Relaxed structures: Cu3Sn with Ni on 9 of 30 Cu sites and Al on 3 of 10 Sn sites

The cell and atoms relaxed within their starting symmetry. The learned potential PET-MAD chose the sites of any additives.

The crystal (Al3Cu21Ni9Sn7), relaxed in r2SCAN:
{"group": "Pm", "cell": {"a": 5.398, "b": 4.24, "c": 22.785, "beta": 96.59}, "sites": [["Al", "1a", 0.3546, 0, 0.7304], ["Al", "1b", 0.7241, 0.5, 0.4693], ["Al", "1b", 0.8355, 0.5, 0.6619], ["Cu", "1a", 0.1609, 0, 0.8232], ["Cu", "1a", 0.3759, 0, 0.2381], ["Cu", "1a", 0.5788, 0, 0.6376], ["Cu", "1a", 0.5877, 0, 0.142], ["Cu", "1a", 0.6658, 0, 0.346], ["Cu", "1a", 0.7737, 0, 0.5401], ["Cu", "1a", 0.7822, 0, 0.0304], ["Cu", "1a", 0.8574, 0, 0.732], ["Cu", "1a", 0.9535, 0, 0.4414], ["Cu", "1a", 0.9655, 0, 0.9331], ["Cu", "1b", 0.0202, 0.5, 0.5677], ["Cu", "1b", 0.0263, 0.5, 0.06], ["Cu", "1b", 0.1464, 0.5, 0.2658], ["Cu", "1b", 0.2126, 0.5, 0.9628], ["Cu", "1b", 0.2255, 0.5, 0.4664], ["Cu", "1b", 0.3318, 0.5, 0.66], ["Cu", "1b", 0.4137, 0.5, 0.8513], ["Cu", "1b", 0.4423, 0.5, 0.3749], ["Cu", "1b", 0.6138, 0.5, 0.7551], ["Cu", "1b", 0.743, 0.5, 0.9637], ["Cu", "1b", 0.8478, 0.5, 0.1694], ["Ni", "1a", 0.0638, 0, 0.6387], ["Ni", "1a", 0.2672, 0, 0.0308], ["Ni", "1a", 0.4749, 0, 0.4424], ["Ni", "1a", 0.6483, 0, 0.8249], ["Ni", "1a", 0.8826, 0, 0.2381], ["Ni", "1b", 0.1256, 0.5, 0.7536], ["Ni", "1b", 0.3475, 0.5, 0.1704], ["Ni", "1b", 0.544, 0.5, 0.5664], ["Ni", "1b", 0.9284, 0.5, 0.3739], ["Sn", "1a", 0.0883, 0, 0.1356], ["Sn", "1a", 0.1623, 0, 0.3421], ["Sn", "1a", 0.2756, 0, 0.5407], ["Sn", "1a", 0.4619, 0, 0.9276], ["Sn", "1b", 0.5236, 0.5, 0.0675], ["Sn", "1b", 0.6517, 0.5, 0.2705], ["Sn", "1b", 0.9156, 0.5, 0.8541]]}
